Relaxed structures from a DFT study of the reaction O-H* + HfCl4 → O-HfCl3* + HCl (first ligand exchange) on hydroxylated hexagonal La2O3(0001), with 10.0 OH per nm²

They can include metastable forms and reference structures, such as a clean host or a free molecule. Learned potentials proposed many of the starting structures, and made any amorphous part.

A slab (H12La36O60), relaxed in r2SCAN+rVV10 with the first 45 atoms held:
108
Lattice="11.7859 0 0 -5.893 10.2069 0 0 0 30" pbc="T T F"
O 1.963 1.134 6
O 5.891 1.134 6
O 9.82 1.134 6
O -0.001 4.536 6
O 3.927 4.536 6
O 7.856 4.536 6
O -1.966 7.938 6
O 1.963 7.938 6
O 5.891 7.938 6
La -0.001 2.267 6.603
La 3.928 2.267 6.603
La 7.856 2.267 6.603
La -1.965 5.67 6.603
La 1.963 5.67 6.603
La 5.892 5.67 6.603
La -3.93 9.072 6.603
La -0.001 9.072 6.603
La 3.928 9.072 6.603
O 3.926 0 8.106
O 7.855 0 8.106
O 11.784 0 8.106
O 1.962 3.402 8.106
O 5.891 3.402 8.106
O 9.82 3.402 8.106
O -0.002 6.805 8.106
O 3.926 6.805 8.106
O 7.855 6.805 8.106
La 1.96 1.131 9.585
La 5.888 1.131 9.585
La 9.817 1.131 9.585
La -0.005 4.533 9.585
La 3.924 4.533 9.585
La 7.853 4.533 9.585
La -1.969 7.936 9.585
La 1.96 7.936 9.585
La 5.888 7.936 9.585
O -0.004 2.265 10.241
O 3.924 2.265 10.241
O 7.853 2.265 10.241
O -1.968 5.668 10.241
O 1.96 5.668 10.241
O 5.889 5.668 10.241
O -3.933 9.07 10.241
O -0.004 9.07 10.241
O 3.924 9.07 10.241
O 5.879 1.048 12.011
O 1.891 1.157 12.039
O 9.89 1.182 12.045
O 5.885 7.936 11.964
O 3.972 4.57 12.109
O 7.78 4.575 12.082
O -1.914 7.878 12.121
O 1.943 7.905 12.13
O -0.001 4.56 12.257
La 3.905 2.211 12.678
La 7.85 2.221 12.685
La 5.887 5.784 12.736
La -3.961 9.073 12.747
La 0 9.073 12.661
La 3.987 9.115 12.747
La 0 2.248 12.798
La -2.065 5.631 12.752
La 2.041 5.644 12.752
O 5.844 2.774 14.211
O 6.039 9.87 14.246
O 2.482 3.172 14.328
O 9.17 3.262 14.346
O -4.044 7.139 14.308
O 4.043 7.298 14.324
O 3.634 0.13 14.41
O 8.144 0.248 14.394
H 5.876 3.648 14.676
O 0.047 8.665 14.993
O 1.741 5.795 15.142
O -1.666 5.852 15.125
O 5.84 5.191 15.234
O -0.106 2.36 15.336
La 1.917 1.277 15.696
La 5.897 7.826 15.746
La 5.894 0.773 15.763
La 8.059 4.728 15.817
La 9.62 1.423 15.86
La 3.683 4.565 15.864
La -1.995 8.012 15.92
La 2.11 7.99 15.893
La -0.002 4.627 16.167
O 4.15 2.237 16.713
O 7.393 2.507 16.731
O 4.345 9.448 16.792
O -4.082 9.395 16.898
O 3.901 6.596 17.233
O 7.925 6.663 17.323
O 0.069 6.878 17.281
O 1.841 3.539 17.4
O -1.912 3.628 17.39
O 1.683 9.914 17.395
H 7.501 2.231 17.648
H 3.836 9.393 17.61
O -1.122 9.655 17.562
H 4.013 2.231 17.665
H -4.083 8.897 17.72
H 0.95 9.765 18.01
H -1.875 10.076 17.985
H -0.036 7.358 18.107
H 3.894 6.717 18.186
H 9.631 3.607 18.318
H 7.973 6.553 18.276
H 1.914 3.48 18.355

A slab (Cl4H12HfLa36O60), relaxed in r2SCAN+rVV10 with the first 45 atoms held:
113
Lattice="11.7859 0 0 -5.893 10.2069 0 0 0 30" pbc="T T F"
O 1.963 1.134 6
O 5.891 1.134 6
O 9.82 1.134 6
O -0.001 4.536 6
O 3.927 4.536 6
O 7.856 4.536 6
O -1.966 7.938 6
O 1.963 7.938 6
O 5.891 7.938 6
La -0.001 2.267 6.603
La 3.928 2.267 6.603
La 7.856 2.267 6.603
La -1.965 5.67 6.603
La 1.963 5.67 6.603
La 5.892 5.67 6.603
La -3.93 9.072 6.603
La -0.001 9.072 6.603
La 3.928 9.072 6.603
O 3.926 0 8.106
O 7.855 0 8.106
O 11.784 0 8.106
O 1.962 3.402 8.106
O 5.891 3.402 8.106
O 9.82 3.402 8.106
O -0.002 6.805 8.106
O 3.926 6.805 8.106
O 7.855 6.805 8.106
La 1.96 1.131 9.585
La 5.888 1.131 9.585
La 9.817 1.131 9.585
La -0.005 4.533 9.585
La 3.924 4.533 9.585
La 7.853 4.533 9.585
La -1.969 7.936 9.585
La 1.96 7.936 9.585
La 5.888 7.936 9.585
O -0.004 2.265 10.241
O 3.924 2.265 10.241
O 7.853 2.265 10.241
O -1.968 5.668 10.241
O 1.96 5.668 10.241
O 5.889 5.668 10.241
O -3.933 9.07 10.241
O -0.004 9.07 10.241
O 3.924 9.07 10.241
O 5.904 7.955 11.949
O 5.872 1.044 12.013
O 1.889 1.167 12.041
O 9.874 1.171 12.057
O 7.792 4.546 12.071
O 3.992 4.568 12.103
O -1.897 7.876 12.138
O 1.931 7.914 12.135
O -0.025 4.564 12.253
La 3.898 2.223 12.673
La 7.839 2.201 12.7
La 2.041 5.644 12.737
La 5.899 5.796 12.704
La -3.951 9.079 12.722
La 0.004 9.081 12.696
La -0.008 2.256 12.777
La -2.089 5.622 12.781
La 3.987 9.091 12.754
O 4.103 7.161 14.232
O 5.987 9.879 14.227
O 5.801 2.731 14.286
O 2.463 3.24 14.306
O -3.955 7.22 14.29
O 3.679 0.213 14.379
O 8.121 0.176 14.435
O 9.119 3.196 14.389
H 5.943 3.654 14.635
O 5.979 5.173 15.124
O 1.709 5.883 15.087
O -0.037 8.743 15.096
O -1.67 5.727 15.177
O -0.056 2.383 15.307
La 1.915 1.217 15.634
La 3.785 4.661 15.705
La 5.929 7.778 15.718
La 5.748 0.816 15.812
La 9.703 1.371 15.829
La -2.067 7.867 15.921
La 2.062 8.015 15.939
La 8.056 4.566 15.996
La 0.076 4.6 16.157
O -4.06 9.249 16.685
O 7.496 2.248 16.777
O 4.25 9.407 16.791
O 3.852 2.226 16.875
O 3.929 6.711 17.107
O 7.93 6.581 17.277
O 0.092 6.801 17.287
O -1.823 3.532 17.376
H -4.076 9.328 17.646
O 1.202 9.66 17.582
H 7.341 2.357 17.724
O 2.247 4.256 17.662
H 4.166 9.049 17.681
O -1.264 9.412 17.789
H -0.238 9.382 17.907
H 4.109 6.396 18.001
H 7.792 6.611 18.228
H 0.034 7.096 18.201
H -1.834 3.433 18.332
H 2.066 4.949 18.315
H 1.621 10.104 18.323
Cl 5.51 4.288 18.404
H -1.576 9.949 18.54
Cl 1.358 1.424 18.69
Hf 3.437 2.816 18.707
Cl 4.696 1.223 20.048
Cl 2.763 4.266 20.57

A slab (Cl4H12HfLa36O60), relaxed in r2SCAN+rVV10 with the first 45 atoms held:
113
Lattice="11.7859 0 0 -5.893 10.2069 0 0 0 30" pbc="T T F"
O 1.963 1.134 6
O 5.891 1.134 6
O 9.82 1.134 6
O -0.001 4.536 6
O 3.927 4.536 6
O 7.856 4.536 6
O -1.966 7.938 6
O 1.963 7.938 6
O 5.891 7.938 6
La -0.001 2.267 6.603
La 3.928 2.267 6.603
La 7.856 2.267 6.603
La -1.965 5.67 6.603
La 1.963 5.67 6.603
La 5.892 5.67 6.603
La -3.93 9.072 6.603
La -0.001 9.072 6.603
La 3.928 9.072 6.603
O 3.926 0 8.106
O 7.855 0 8.106
O 11.784 0 8.106
O 1.962 3.402 8.106
O 5.891 3.402 8.106
O 9.82 3.402 8.106
O -0.002 6.805 8.106
O 3.926 6.805 8.106
O 7.855 6.805 8.106
La 1.96 1.131 9.585
La 5.888 1.131 9.585
La 9.817 1.131 9.585
La -0.005 4.533 9.585
La 3.924 4.533 9.585
La 7.853 4.533 9.585
La -1.969 7.936 9.585
La 1.96 7.936 9.585
La 5.888 7.936 9.585
O -0.004 2.265 10.241
O 3.924 2.265 10.241
O 7.853 2.265 10.241
O -1.968 5.668 10.241
O 1.96 5.668 10.241
O 5.889 5.668 10.241
O -3.933 9.07 10.241
O -0.004 9.07 10.241
O 3.924 9.07 10.241
O 5.888 7.928 11.941
O 5.871 1.045 12.012
O 1.903 1.172 12.034
O 9.872 1.196 12.028
O 3.97 4.562 12.094
O 7.771 4.57 12.073
O 1.944 7.9 12.139
O -1.902 7.876 12.152
O 0.013 4.562 12.345
La 3.909 2.225 12.692
La 7.84 2.225 12.699
La 5.879 5.78 12.732
La -3.974 9.087 12.704
La 0.018 9.072 12.676
La 4.001 9.131 12.72
La -0.013 2.221 12.793
La -2.073 5.617 12.76
La 2.072 5.647 12.801
O 5.831 2.726 14.227
O 6.048 9.859 14.163
O 9.167 3.31 14.347
O -4.037 7.14 14.28
O 4.056 7.332 14.269
O 3.621 0.094 14.425
O 8.128 0.243 14.392
O 2.525 3.198 14.398
H 5.863 3.605 14.679
O 0.056 8.606 15.037
O -1.641 5.892 15.147
O 5.824 5.19 15.201
O 1.789 5.807 15.215
O -0.123 2.323 15.286
La 1.915 1.296 15.724
La 5.89 7.825 15.714
La -2.136 8.066 15.731
La 5.891 0.728 15.812
La 8.043 4.732 15.843
La 2.219 8.04 15.836
La 9.556 1.437 15.931
La 0.003 4.533 16.007
La 3.731 4.534 16.034
O 7.375 2.508 16.641
O 4.44 9.49 16.69
O 4.122 2.125 16.81
O -4.105 9.349 16.803
O 3.858 6.686 17.149
O -1.889 3.629 17.307
O 1.804 10.012 17.279
O 1.76 3.529 17.392
O -3.63 6.654 17.386
O -0.999 9.36 17.54
H 7.336 2.551 17.605
O 0.267 7.134 17.643
H 4.205 9.312 17.608
H -0.211 8.049 17.721
H 4.086 2.102 17.772
H -4.08 9.205 17.758
H 4.162 6.782 18.06
H 1.379 9.925 18.138
H -2.07 3.76 18.247
H 1.814 3.373 18.338
H -1.549 9.474 18.325
H 0.374 6.836 18.553
Cl 6.11 4.622 18.661
Hf 7.686 6.518 19.177
Cl 5.696 7.905 19.435
Cl -2.822 8.4 20.035
Cl -2.638 4.937 20.251

A slab (Cl4H12HfLa36O60), relaxed in r2SCAN+rVV10 with the first 45 atoms held:
113
Lattice="11.7859 0 0 -5.893 10.2069 0 0 0 30" pbc="T T F"
O 1.963 1.134 6
O 5.892 1.134 6
O 9.82 1.134 6
O -0.001 4.536 6
O 3.927 4.536 6
O 7.856 4.536 6
O -1.966 7.938 6
O 1.963 7.938 6
O 5.892 7.938 6
La -0.001 2.267 6.603
La 3.928 2.267 6.603
La 7.856 2.267 6.603
La -1.965 5.67 6.603
La 1.963 5.67 6.603
La 5.892 5.67 6.603
La -3.93 9.072 6.603
La -0.001 9.072 6.603
La 3.928 9.072 6.603
O 3.926 0 8.106
O 7.855 0 8.106
O 11.784 0 8.106
O 1.962 3.402 8.106
O 5.891 3.402 8.106
O 9.82 3.402 8.106
O -0.002 6.805 8.106
O 3.926 6.805 8.106
O 7.855 6.805 8.106
La 1.96 1.131 9.585
La 5.888 1.131 9.585
La 9.817 1.131 9.585
La -0.005 4.533 9.585
La 3.924 4.533 9.585
La 7.853 4.533 9.585
La -1.969 7.936 9.585
La 1.96 7.936 9.585
La 5.888 7.936 9.585
O -0.004 2.265 10.241
O 3.924 2.265 10.241
O 7.853 2.265 10.241
O -1.968 5.668 10.241
O 1.96 5.668 10.241
O 5.889 5.668 10.241
O -3.933 9.07 10.241
O -0.004 9.07 10.241
O 3.924 9.07 10.241
O 1.941 1.145 11.947
O 5.888 1.072 12.011
O 9.859 1.133 11.974
O 5.878 7.966 11.987
O -1.927 7.913 12.078
O 1.931 7.935 12.121
O 3.942 4.549 12.215
O 7.822 4.539 12.215
O -0.017 4.58 12.164
La 3.876 2.19 12.685
La 7.908 2.179 12.7
La -2.02 5.685 12.698
La 1.988 5.669 12.706
La -3.96 9.098 12.747
La -0.022 9.098 12.681
La 0.009 2.206 12.75
La 5.884 5.801 12.761
La 3.967 9.114 12.764
O 0.208 0.115 14.159
O 5.895 2.774 14.151
O 3.683 0.16 14.275
O 1.983 3.035 14.339
O -4.093 7.12 14.28
O 4.058 7.234 14.304
O 8.123 0.204 14.37
O 9.664 2.995 14.401
H 5.864 3.613 14.674
O -1.649 5.798 15.05
O -0.002 8.605 15.021
O 1.671 5.789 15.053
O 5.831 5.15 15.23
La 5.833 0.746 15.729
La 1.969 1.091 15.741
La 3.627 4.588 15.743
La 8.101 4.625 15.659
La 5.907 7.562 15.881
La 2.072 7.931 15.91
La 9.501 1.285 16.037
La -0.031 4.505 16.05
La -1.97 7.875 16.078
O 4.049 2.294 16.465
O 7.323 2.497 16.622
O -0.042 2.007 16.737
O 4.345 9.273 16.674
O -4.14 9.112 16.751
O 7.885 6.408 17.226
O 3.875 6.531 17.166
O 0.006 6.72 17.238
O -2.119 3.799 17.3
O 1.732 9.973 17.277
H 4.15 2.333 17.428
O -1.299 9.785 17.422
O 1.954 4.086 17.484
H 7.365 2.537 17.585
H 4.064 9.133 17.586
H 0.003 2.081 17.701
H -4.116 9.196 17.712
H 3.748 6.391 18.114
H 1.225 9.927 18.095
H -1.789 10.201 18.141
H -1.952 3.82 18.248
H 7.919 6.203 18.166
H 0.142 6.723 18.193
Cl 2.257 1.252 19.133
Cl 4.651 3.682 19.284
Hf 2.192 3.762 19.276
Cl -0.137 3.501 19.937
Cl 2.254 6.017 20.136

A slab (Cl3H11HfLa36O60), relaxed in r2SCAN+rVV10 with the first 45 atoms held:
111
Lattice="11.7859 0 0 -5.893 10.2069 0 0 0 30" pbc="T T F"
O 1.963 1.134 6
O 5.891 1.134 6
O 9.82 1.134 6
O -0.001 4.536 6
O 3.927 4.536 6
O 7.856 4.536 6
O -1.966 7.938 6
O 1.963 7.938 6
O 5.891 7.938 6
La -0.001 2.267 6.603
La 3.928 2.267 6.603
La 7.856 2.267 6.603
La -1.965 5.67 6.603
La 1.963 5.67 6.603
La 5.892 5.67 6.603
La -3.93 9.072 6.603
La -0.001 9.072 6.603
La 3.928 9.072 6.603
O 3.926 0 8.106
O 7.855 0 8.106
O 11.784 0 8.106
O 1.962 3.402 8.106
O 5.891 3.402 8.106
O 9.82 3.402 8.106
O -0.002 6.805 8.106
O 3.926 6.805 8.106
O 7.855 6.805 8.106
La 1.96 1.131 9.585
La 5.888 1.131 9.585
La 9.817 1.131 9.585
La -0.005 4.533 9.585
La 3.924 4.533 9.585
La 7.853 4.533 9.585
La -1.969 7.936 9.585
La 1.96 7.936 9.585
La 5.888 7.936 9.585
O -0.004 2.265 10.241
O 3.924 2.265 10.241
O 7.853 2.265 10.241
O -1.968 5.668 10.241
O 1.96 5.668 10.241
O 5.889 5.668 10.241
O -3.933 9.07 10.241
O -0.004 9.07 10.241
O 3.924 9.07 10.241
O 5.889 7.921 11.949
O 5.898 1.073 12.015
O 9.885 1.134 12.028
O 1.894 1.203 12.059
O 4.009 4.562 12.052
O 7.815 4.567 12.122
O -1.951 7.916 12.091
O 1.892 7.885 12.212
O -0.027 4.54 12.267
La -0.046 9.097 12.644
La 3.933 2.239 12.698
La 7.891 2.213 12.696
La 2.053 5.585 12.716
La 5.897 5.77 12.748
La -3.99 9.115 12.743
La 3.989 9.071 12.73
La -0.035 2.223 12.821
La -2.065 5.677 12.776
O 5.976 2.834 14.232
O -4.075 7.225 14.225
O 5.841 9.833 14.168
O 4.035 7.09 14.294
O 8.103 0.174 14.42
O 3.672 0.362 14.425
O 9.322 3.125 14.362
O 2.659 3.321 14.403
H 5.85 3.678 14.735
O 1.596 5.822 15.031
O -0.134 8.717 14.985
O -1.786 5.817 15.162
O 0.082 2.29 15.362
O 5.86 5.217 15.355
La 1.976 8.007 15.583
La 5.903 0.817 15.743
La 5.978 7.831 15.696
La 9.823 1.276 15.842
La 2.165 1.455 15.869
La 8.065 4.536 15.889
La 3.652 4.8 15.883
La -0.052 4.599 16.127
La -2.043 7.958 16.106
O 4.066 9.119 16.628
O 4.347 2.505 16.731
O 7.582 2.227 16.796
O -4.148 9.432 16.794
O 7.918 6.575 17.191
O -0.068 6.848 17.243
O -1.886 3.604 17.331
O 1.896 3.728 17.41
O -1.142 9.829 17.521
O 3.166 6.832 17.592
O 1.681 9.478 17.618
H 7.775 2.052 17.725
H 4.388 2.471 17.693
H -4.389 9.238 17.711
H 7.608 6.708 18.093
H 0.833 9.382 18.081
H 9.804 3.304 18.24
H 2.601 6.359 18.219
H 0.11 7.094 18.157
H -1.599 10.098 18.321
H 1.942 3.631 18.366
Hf 3.489 8.797 18.461
Cl 9.933 0.935 19.073
Cl 5.764 8.021 19.136
Cl 2.115 7.899 20.291

A slab (Cl3H11HfLa36O60), relaxed in r2SCAN+rVV10 with the first 45 atoms held:
111
Lattice="11.7859 0 0 -5.893 10.2069 0 0 0 30" pbc="T T F"
O 1.963 1.134 6
O 5.891 1.134 6
O 9.82 1.134 6
O -0.001 4.536 6
O 3.927 4.536 6
O 7.856 4.536 6
O -1.966 7.938 6
O 1.963 7.938 6
O 5.891 7.938 6
La -0.001 2.267 6.603
La 3.928 2.267 6.603
La 7.856 2.267 6.603
La -1.965 5.67 6.603
La 1.963 5.67 6.603
La 5.892 5.67 6.603
La -3.93 9.072 6.603
La -0.001 9.072 6.603
La 3.928 9.072 6.603
O 3.926 0 8.106
O 7.855 0 8.106
O 11.784 0 8.106
O 1.962 3.402 8.106
O 5.891 3.402 8.106
O 9.82 3.402 8.106
O -0.002 6.805 8.106
O 3.926 6.805 8.106
O 7.855 6.805 8.106
La 1.96 1.131 9.585
La 5.888 1.131 9.585
La 9.817 1.131 9.585
La -0.005 4.533 9.585
La 3.924 4.533 9.585
La 7.853 4.533 9.585
La -1.969 7.936 9.585
La 1.96 7.936 9.585
La 5.888 7.936 9.585
O -0.004 2.265 10.241
O 3.924 2.265 10.241
O 7.853 2.265 10.241
O -1.968 5.668 10.241
O 1.96 5.668 10.241
O 5.889 5.668 10.241
O -3.933 9.07 10.241
O -0.004 9.07 10.241
O 3.924 9.07 10.241
O 5.889 7.922 11.946
O 1.891 1.134 12.031
O 5.88 1.073 12.016
O 9.883 1.2 12.059
O 3.964 4.564 12.116
O 7.77 4.562 12.052
O 1.94 7.915 12.09
O -1.904 7.889 12.213
O 0.018 4.54 12.269
La 0.038 9.097 12.645
La 3.887 2.213 12.696
La 7.845 2.24 12.697
La -2.062 5.586 12.717
La 5.878 5.771 12.747
La -4.002 9.072 12.729
La 3.979 9.11 12.741
La 0.025 2.226 12.817
La 2.062 5.677 12.779
O 5.807 2.841 14.228
O 4.077 7.193 14.205
O 5.915 9.822 14.172
O -4.048 7.097 14.291
O 3.674 0.182 14.422
O 8.103 0.358 14.423
O 2.462 3.135 14.363
O 9.129 3.317 14.399
H 5.932 3.681 14.739
O -1.61 5.822 15.034
O 0.118 8.717 14.989
O 1.772 5.826 15.162
O -0.078 2.288 15.359
O 5.927 5.217 15.37
La -1.993 8.009 15.582
La 5.876 0.819 15.739
La 5.795 7.832 15.693
La 1.967 1.286 15.85
La 9.626 1.446 15.856
La 3.716 4.547 15.884
La 8.131 4.792 15.891
La 0.045 4.598 16.122
La 2.019 7.957 16.122
O -4.083 9.122 16.626
O 7.445 2.489 16.73
O 4.206 2.239 16.795
O 4.123 9.428 16.798
O 3.852 6.578 17.191
O 0.054 6.843 17.249
O 1.881 3.605 17.327
O -1.895 3.719 17.41
O 1.106 9.82 17.533
O -3.177 6.835 17.591
O -1.699 9.482 17.614
H 4.019 2.069 17.727
H 7.407 2.459 17.692
H 4.372 9.231 17.712
H 4.173 6.713 18.09
H -0.845 9.395 18.071
H 1.977 3.316 18.239
H -2.61 6.367 18.219
H -0.128 7.094 18.161
H 1.573 10.103 18.323
H -1.928 3.619 18.366
Hf -3.503 8.801 18.459
Cl 1.836 0.938 19.073
Cl 6.007 8.018 19.129
Cl -2.129 7.904 20.29

A slab (Cl3H11HfLa36O60), relaxed in r2SCAN+rVV10 with the first 45 atoms held:
111
Lattice="11.7859 0 0 -5.893 10.2069 0 0 0 30" pbc="T T F"
O 1.963 1.134 6
O 5.891 1.134 6
O 9.82 1.134 6
O -0.001 4.536 6
O 3.927 4.536 6
O 7.856 4.536 6
O -1.966 7.938 6
O 1.963 7.938 6
O 5.891 7.938 6
La -0.001 2.267 6.603
La 3.928 2.267 6.603
La 7.856 2.267 6.603
La -1.965 5.67 6.603
La 1.963 5.67 6.603
La 5.892 5.67 6.603
La -3.93 9.072 6.603
La -0.001 9.072 6.603
La 3.928 9.072 6.603
O 3.926 0 8.106
O 7.855 0 8.106
O 11.784 0 8.106
O 1.962 3.402 8.106
O 5.891 3.402 8.106
O 9.82 3.402 8.106
O -0.002 6.805 8.106
O 3.926 6.805 8.106
O 7.855 6.805 8.106
La 1.96 1.131 9.585
La 5.888 1.131 9.585
La 9.817 1.131 9.585
La -0.005 4.533 9.585
La 3.924 4.533 9.585
La 7.853 4.533 9.585
La -1.969 7.936 9.585
La 1.96 7.936 9.585
La 5.888 7.936 9.585
O -0.004 2.265 10.241
O 3.924 2.265 10.241
O 7.853 2.265 10.241
O -1.968 5.668 10.241
O 1.96 5.668 10.241
O 5.889 5.668 10.241
O -3.933 9.07 10.241
O -0.004 9.07 10.241
O 3.924 9.07 10.241
O 5.895 7.908 11.944
O 5.879 1.066 12.039
O 1.895 1.161 12.029
O 9.884 1.172 12.027
O 3.973 4.567 12.091
O 7.793 4.576 12.078
O -1.922 7.892 12.119
O 1.936 7.907 12.128
O -0.013 4.562 12.364
La 0.002 9.074 12.648
La 3.891 2.236 12.681
La 7.875 2.24 12.689
La 5.882 5.767 12.748
La -3.984 9.08 12.74
La 4.007 9.098 12.737
La -0.006 2.217 12.79
La -2.084 5.654 12.774
La 2.06 5.655 12.761
O 5.867 2.869 14.155
O 5.962 9.761 14.194
O 2.431 3.232 14.341
O -4.003 7.177 14.307
O 4.042 7.213 14.267
O 3.609 0.202 14.426
O 8.143 0.25 14.378
O 9.243 3.282 14.371
H 5.884 3.713 14.681
O -0.019 8.67 14.974
O 1.685 5.854 15.146
O -1.662 5.883 15.179
O -0.086 2.198 15.294
O 5.872 5.224 15.283
La 5.878 0.836 15.653
La 2.006 1.339 15.793
La 5.894 7.815 15.759
La 2.121 8.045 15.821
La 9.597 1.382 15.912
La -0.007 4.452 15.874
La 3.675 4.661 15.902
La 8.077 4.708 15.912
La -2.086 8.03 15.868
O 4.21 2.358 16.707
O 7.438 2.464 16.735
O 4.273 9.414 16.802
O -4.147 9.409 16.89
O 3.863 6.648 17.205
O 1.393 9.861 17.241
O -1.807 3.633 17.333
O 1.756 3.598 17.316
O -3.821 6.672 17.286
O 0.165 7.377 17.52
O -1.288 9.834 17.471
H 7.316 2.248 17.673
H 4.371 2.262 17.656
H 3.986 9.224 17.706
H -4.142 9.044 17.781
H -2.035 10.055 18.036
H 3.689 6.859 18.132
H 0.005 6.714 18.203
H -3.644 6.77 18.23
H 1.883 3.523 18.266
H -1.945 3.594 18.284
Hf 0.348 9.188 18.709
Cl 6.087 1.213 19.747
Cl 2.286 8.2 19.84
Cl -1.586 8.095 19.938

A slab (Cl3H11HfLa36O60), relaxed in r2SCAN+rVV10 with the first 45 atoms held:
111
Lattice="11.7859 0 0 -5.893 10.2069 0 0 0 30" pbc="T T F"
O 1.963 1.134 6
O 5.892 1.134 6
O 9.82 1.134 6
O -0.001 4.536 6
O 3.927 4.536 6
O 7.856 4.536 6
O -1.966 7.938 6
O 1.963 7.938 6
O 5.892 7.938 6
La -0.001 2.267 6.603
La 3.928 2.267 6.603
La 7.856 2.267 6.603
La -1.965 5.67 6.603
La 1.963 5.67 6.603
La 5.892 5.67 6.603
La -3.93 9.072 6.603
La -0.001 9.072 6.603
La 3.928 9.072 6.603
O 3.926 0 8.106
O 7.855 0 8.106
O 11.784 0 8.106
O 1.962 3.402 8.106
O 5.891 3.402 8.106
O 9.82 3.402 8.106
O -0.002 6.805 8.106
O 3.926 6.805 8.106
O 7.855 6.805 8.106
La 1.96 1.131 9.585
La 5.888 1.131 9.585
La 9.817 1.131 9.585
La -0.005 4.533 9.585
La 3.924 4.533 9.585
La 7.853 4.533 9.585
La -1.969 7.936 9.585
La 1.96 7.936 9.585
La 5.888 7.936 9.585
O -0.004 2.265 10.241
O 3.924 2.265 10.241
O 7.853 2.265 10.241
O -1.968 5.668 10.241
O 1.96 5.668 10.241
O 5.889 5.668 10.241
O -3.933 9.07 10.241
O -0.004 9.07 10.241
O 3.924 9.07 10.241
O 1.893 1.133 12.027
O 5.879 1.073 12.015
O 5.888 7.921 11.95
O 9.884 1.204 12.061
O 3.961 4.568 12.126
O 7.766 4.562 12.051
O 1.944 7.917 12.092
O -1.899 7.884 12.212
O 0.018 4.539 12.266
La 0.037 9.098 12.644
La 3.885 2.212 12.696
La 7.843 2.239 12.698
La -2.062 5.585 12.715
La 5.882 5.77 12.748
La -3.996 9.071 12.73
La 3.983 9.116 12.743
La 0.028 2.224 12.82
La 2.054 5.678 12.776
O 5.796 2.832 14.233
O 4.063 7.236 14.232
O 5.95 9.835 14.171
O -4.042 7.082 14.294
O 3.676 0.167 14.417
O 8.103 0.367 14.424
O 2.448 3.116 14.361
O 9.11 3.322 14.406
H 5.925 3.677 14.734
O -1.601 5.82 15.029
O 0.129 8.715 14.986
O 1.781 5.811 15.164
O -0.1 2.289 15.365
O 5.911 5.216 15.352
La -1.982 8.004 15.581
La 5.871 0.814 15.745
La 5.8 7.828 15.699
La 1.943 1.268 15.834
La 9.602 1.457 15.874
La 3.71 4.527 15.891
La 8.122 4.804 15.882
La 0.043 4.596 16.129
La 2.039 7.954 16.105
O -4.07 9.114 16.627
O 7.421 2.51 16.733
O 4.186 2.218 16.796
O 4.143 9.431 16.789
O 3.861 6.57 17.19
O 0.061 6.847 17.243
O 1.874 3.601 17.334
O -1.909 3.732 17.412
O 1.146 9.832 17.516
O -3.169 6.828 17.591
O -1.685 9.472 17.619
H 3.988 2.04 17.724
H 7.374 2.478 17.694
H 4.377 9.24 17.709
H 4.17 6.701 18.093
H -0.839 9.37 18.084
H 1.97 3.295 18.241
H -2.607 6.352 18.219
H -0.118 7.087 18.159
H 1.589 10.102 18.324
H -1.96 3.636 18.367
Hf -3.495 8.791 18.46
Cl 1.836 0.927 19.072
Cl 6.018 8.005 19.126
Cl -2.122 7.897 20.293

A slab (Cl3H11HfLa36O60), relaxed in r2SCAN+rVV10 with the first 45 atoms held:
111
Lattice="11.7859 0 0 -5.893 10.2069 0 0 0 30" pbc="T T F"
O 1.963 1.134 6
O 5.891 1.134 6
O 9.82 1.134 6
O -0.001 4.536 6
O 3.927 4.536 6
O 7.856 4.536 6
O -1.966 7.938 6
O 1.963 7.938 6
O 5.891 7.938 6
La -0.001 2.267 6.603
La 3.928 2.267 6.603
La 7.856 2.267 6.603
La -1.965 5.67 6.603
La 1.963 5.67 6.603
La 5.892 5.67 6.603
La -3.93 9.072 6.603
La -0.001 9.072 6.603
La 3.928 9.072 6.603
O 3.926 0 8.106
O 7.855 0 8.106
O 11.784 0 8.106
O 1.962 3.402 8.106
O 5.891 3.402 8.106
O 9.82 3.402 8.106
O -0.002 6.805 8.106
O 3.926 6.805 8.106
O 7.855 6.805 8.106
La 1.96 1.131 9.585
La 5.888 1.131 9.585
La 9.817 1.131 9.585
La -0.005 4.533 9.585
La 3.924 4.533 9.585
La 7.853 4.533 9.585
La -1.969 7.936 9.585
La 1.96 7.936 9.585
La 5.888 7.936 9.585
O -0.004 2.265 10.241
O 3.924 2.265 10.241
O 7.853 2.265 10.241
O -1.968 5.668 10.241
O 1.96 5.668 10.241
O 5.889 5.668 10.241
O -3.933 9.07 10.241
O -0.004 9.07 10.241
O 3.924 9.07 10.241
O 5.883 7.907 11.933
O 5.903 1.059 12.029
O 1.89 1.173 12.01
O 9.879 1.169 12.04
O 4.001 4.556 12.129
O 7.817 4.563 12.099
O -1.917 7.921 12.143
O 1.902 7.913 12.105
O -0.032 4.54 12.331
La 3.901 2.202 12.689
La 7.888 2.228 12.727
La 2.03 5.651 12.69
La 5.911 5.768 12.717
La -4.013 9.119 12.7
La 0.008 9.093 12.69
La 3.967 9.092 12.734
La -2.062 5.663 12.771
La 0.002 2.197 12.854
O 5.823 9.779 14.116
O 5.857 2.81 14.21
O 2.405 3.218 14.276
O 4.035 7.153 14.297
O -4.005 7.283 14.259
O 8.165 0.211 14.444
O 9.352 3.247 14.386
O 3.584 0.235 14.452
H 5.968 3.654 14.711
O 1.633 5.928 14.978
O -0.037 8.719 15.084
O 5.992 5.252 15.239
O -1.693 5.953 15.178
O 0.028 2.16 15.43
La 3.729 4.723 15.588
La 5.908 7.848 15.654
La -2.207 8.158 15.767
La 5.886 0.837 15.889
La 9.709 1.325 15.915
La 0.009 4.507 15.856
La 2.046 8.028 15.889
La 2.171 1.463 15.974
La 8.157 4.714 15.957
O 7.531 2.47 16.718
O 4.305 2.585 16.708
O -4.405 9.494 16.727
O 4.2 9.202 16.834
O 1.948 4.034 17.242
O -3.854 6.775 17.235
O -1.794 3.615 17.336
O 3.517 6.352 17.396
O -1.684 9.934 17.37
O 1.501 9.941 17.411
O 0.629 6.47 17.566
H -4.094 9.292 17.616
H 7.618 2.325 17.667
H 4.247 2.784 17.657
H 3.913 9.216 17.756
H 3.919 6.936 18.052
H -3.924 6.826 18.193
H 0.128 6.97 18.221
H -1.532 3.702 18.262
H 1.496 9.646 18.33
H -1.472 10.032 18.302
Hf 2.062 5.302 18.697
Cl 3.962 4.149 19.721
Cl 2.414 7.567 19.856
Cl 0.235 4.469 20.041
